Relaxed point defects in NbP (I41md)

Each is one defect in a periodic cell, named by the atoms that it adds and removes. Nearby atoms may have rearranged, and its site needn't be the most stable one. Unless it was free, the lattice is the bulk crystal's, which may come from another functional.

One interstitial O atom (Nb32OP32), relaxed in PBEsol with the lattice free:
65
Lattice="6.65 6.6312 0 6.65 -6.6312 0 0 0 -11.3942" pbc="T T T"
P 11.649 0.075 -9.602
P 4.999 3.247 -9.602
P 4.999 -3.302 -9.482
P 8.314 -3.327 -9.503
P 1.684 0.019 -9.503
P 4.999 -0.006 -9.482
P 8.314 0.019 -9.503
P 8.334 3.304 -9.503
Nb 9.993 -1.654 -8.633
Nb 6.655 4.977 -8.633
Nb 6.652 -4.984 -8.546
Nb 3.325 -1.654 -8.545
Nb 6.673 -1.654 -8.545
Nb 9.996 1.647 -8.546
Nb 3.346 1.676 -8.546
Nb 6.652 1.676 -8.546
O 4.999 4.977 -7.506
P 9.911 -3.352 -6.602
P 3.345 -3.316 -6.637
P 6.653 -3.316 -6.637
P 0.087 0.044 -6.602
P 3.345 0.007 -6.637
P 6.653 0.007 -6.637
P 9.911 0.044 -6.602
P 6.737 3.279 -6.602
Nb 1.672 -1.654 -5.69
Nb 4.999 -1.654 -5.695
Nb 8.326 -1.654 -5.69
Nb 11.649 1.638 -5.698
Nb 1.674 1.661 -5.666
Nb 4.999 1.685 -5.698
Nb 8.324 1.661 -5.666
Nb 4.999 4.977 -5.555
P 6.654 -4.967 -3.778
P 3.342 -1.654 -3.787
P 6.656 -1.654 -3.787
P 3.344 1.659 -3.778
P 6.654 1.659 -3.778
P 9.994 1.664 -3.778
P 9.97 -1.654 -3.746
P 6.678 4.977 -3.746
Nb 4.999 -3.313 -2.841
Nb 8.315 -3.315 -2.842
Nb 1.683 0.006 -2.842
Nb 4.999 0.004 -2.841
Nb 8.315 0.006 -2.842
Nb 11.649 0.015 -2.833
Nb 4.999 3.308 -2.833
Nb 8.333 3.316 -2.842
P 4.999 4.977 -0.951
P 4.999 -4.967 -0.945
P 1.701 -1.654 -0.947
P 4.999 -1.654 -0.94
P 8.297 -1.654 -0.947
P 1.674 1.661 -0.948
P 4.999 1.659 -0.945
P 8.324 1.661 -0.948
Nb 3.344 -3.317 -0.003
Nb 6.654 -3.317 -0.003
Nb 9.967 -3.311 -0.027
Nb 0.031 0.003 -0.027
Nb 3.344 0.009 -0.003
Nb 6.654 0.009 -0.003
Nb 9.967 0.003 -0.027
Nb 6.681 3.32 -0.027
